Relaxed structures: I-42m Ag2ZnSnS4(001) on Ibam SiS2(110)

2 cells of Ag2ZnSnS4(001) on 2 of SiS2(110), with [010] along [001]; the film is strained by +1.4% and +1.0% in the plane and −1.5% along its normal. The learned potential PET-MAD placed the film on the substrate, for up to three pairs of terminations. DFT then relaxed up to 6 Å on each side of the interface, with the rest of the substrate held and the rest of the film rigid, and the same atoms of each slab alone.

The interface (16 Ag, 64 S, 16 Si, 8 Sn and 8 Zn atoms), relaxed in r2SCAN+rVV10:
112
Lattice="5.5245 0 0 0 11.0119 0 0 0 56" pbc="T T F"
S 5.522 2.63 7.238
S 2.76 8.136 7.238
S 2.758 4.526 8.47
S 5.52 10.031 8.47
Si 1.377 2.942 8.834
Si 4.142 2.942 8.832
Si 1.38 8.448 8.832
Si 4.139 8.447 8.834
S 2.76 1.352 9.172
S 5.523 6.858 9.172
S 5.521 3.262 10.426
S 2.759 8.768 10.426
S 2.762 5.273 12.111
S 0 10.779 12.111
S 2.762 1.712 13.254
S 0 7.218 13.254
Si 1.381 0.148 13.689
Si 4.143 0.148 13.689
Si 1.381 5.654 13.689
Si 4.143 5.654 13.689
S 0 4.09 14.123
S 2.762 9.596 14.123
S 0 0.529 15.267
S 2.762 6.035 15.267
S 2.762 2.446 16.921
S 0 7.952 16.921
S 0 4.391 18.064
S 2.762 9.897 18.064
Si 1.381 2.827 18.499
Si 4.143 2.827 18.499
Si 1.381 8.333 18.499
Si 4.143 8.333 18.499
S 0 1.263 18.934
S 2.762 6.769 18.934
S 2.759 3.208 20.08
S 0.004 8.716 20.079
S 5.261 5.169 21.701
S 3.056 10.665 21.731
S 0.307 1.704 22.739
S 2.477 7.193 22.747
Si 3.877 5.671 23.246
Si 1.683 0.169 23.285
Si 4.454 0.17 23.262
Si 1.086 5.667 23.283
S 2.492 4.133 23.835
S 0.3 9.659 23.847
S 3.088 0.707 24.801
S 5.218 6.144 24.814
Ag 2.734 4.354 26.516
Ag 2.771 9.907 27.009
S 4.281 2.823 27.543
S 1.119 0.474 27.598
S 1.291 5.929 27.628
S 4.336 8.263 27.577
Zn 2.744 1.638 28.928
Sn 0.001 4.359 28.976
Zn 2.798 7.114 28.985
Sn 5.503 9.868 29.015
S 4.066 0.28 30.357
S 1.421 2.963 30.358
S 4.119 5.754 30.373
S 1.428 8.47 30.368
Ag 5.518 1.617 31.993
Ag 2.762 4.368 31.968
Ag 5.518 7.123 31.993
Ag 2.762 9.874 31.968
S 1.343 0.192 33.593
S 4.162 3.026 33.595
S 1.343 5.698 33.593
S 4.162 8.532 33.595
Sn 2.749 1.612 34.972
Zn 5.511 4.367 34.972
Sn 2.749 7.118 34.972
Zn 5.511 9.873 34.972
S 4.166 0.201 36.353
S 1.349 3.037 36.351
S 4.166 5.707 36.353
S 1.349 8.543 36.351
Ag 0 1.615 37.952
Ag 2.755 4.37 37.977
Ag 0 7.121 37.952
Ag 2.755 9.876 37.977
S 1.399 0.273 39.579
S 4.105 2.945 39.577
S 1.399 5.779 39.579
S 4.105 8.45 39.577
Zn 2.749 1.614 40.956
Sn 5.511 4.365 40.956
Zn 2.749 7.119 40.956
Sn 5.511 9.871 40.956
S 4.111 0.284 42.335
S 1.404 2.954 42.337
S 4.111 5.79 42.335
S 1.404 8.46 42.337
Ag 2.762 4.368 43.936
Ag 2.762 9.874 43.936
Ag 5.518 1.617 43.961
Ag 5.518 7.123 43.961
S 1.329 0.216 45.565
S 4.196 3.026 45.565
S 1.329 5.723 45.565
S 4.196 8.531 45.565
Sn 2.761 1.622 46.941
Sn 2.761 7.128 46.941
Zn 5.523 4.376 46.989
Zn 5.523 9.882 46.989
S 3.93 0 48.369
S 1.601 3.248 48.368
S 3.93 5.506 48.369
S 1.601 8.754 48.368
Ag 5.522 1.629 48.757
Ag 5.522 7.135 48.757

The strained slab of I-42m Ag2ZnSnS4(001) alone (16 Ag, 32 S, 8 Sn and 8 Zn atoms), relaxed in r2SCAN+rVV10:
64
Lattice="5.5245 0 0 0 11.0119 0 0 0 35.84" pbc="T T F"
Ag 2.754 4.369 7.091
Ag 2.754 9.874 7.092
S 1.155 0.482 7.519
S 4.355 2.749 7.519
S 1.154 5.989 7.518
S 4.355 8.254 7.52
Zn 2.755 1.615 8.892
Sn 5.518 4.368 8.944
Zn 2.755 7.12 8.892
Sn 5.518 9.873 8.945
S 4.086 0.265 10.319
S 1.425 2.965 10.32
S 4.086 5.771 10.319
S 1.425 8.471 10.32
Ag 5.519 1.614 11.947
Ag 2.763 4.365 11.922
Ag 5.519 7.12 11.947
Ag 2.763 9.871 11.922
S 1.344 0.188 13.547
S 4.162 3.023 13.549
S 1.344 5.694 13.547
S 4.162 8.529 13.549
Sn 2.75 1.608 14.926
Zn 5.512 4.363 14.926
Sn 2.75 7.114 14.926
Zn 5.512 9.869 14.926
S 4.167 0.198 16.307
S 1.35 3.034 16.305
S 4.167 5.704 16.307
S 1.35 8.54 16.305
Ag 0.001 1.612 17.906
Ag 2.756 4.367 17.931
Ag 0.001 7.118 17.906
Ag 2.756 9.873 17.931
S 1.4 0.27 19.533
S 4.106 2.941 19.531
S 1.4 5.776 19.533
S 4.106 8.447 19.531
Zn 2.75 1.61 20.91
Sn 5.512 4.361 20.91
Zn 2.75 7.116 20.91
Sn 5.512 9.867 20.91
S 4.112 0.281 22.289
S 1.405 2.951 22.291
S 4.112 5.787 22.289
S 1.405 8.457 22.291
Ag 5.519 1.614 23.915
Ag 2.763 4.365 23.89
Ag 5.519 7.12 23.915
Ag 2.763 9.871 23.89
S 1.33 0.213 25.518
S 4.197 3.022 25.519
S 1.33 5.719 25.518
S 4.197 8.528 25.519
Sn 2.762 1.618 26.894
Zn 0 4.373 26.943
Sn 2.762 7.124 26.894
Zn 0 9.879 26.943
S 1.602 3.244 28.322
S 3.931 5.503 28.323
S 1.602 8.75 28.322
S 3.931 11.009 28.323
Ag 5.523 1.626 28.711
Ag 5.523 7.132 28.711
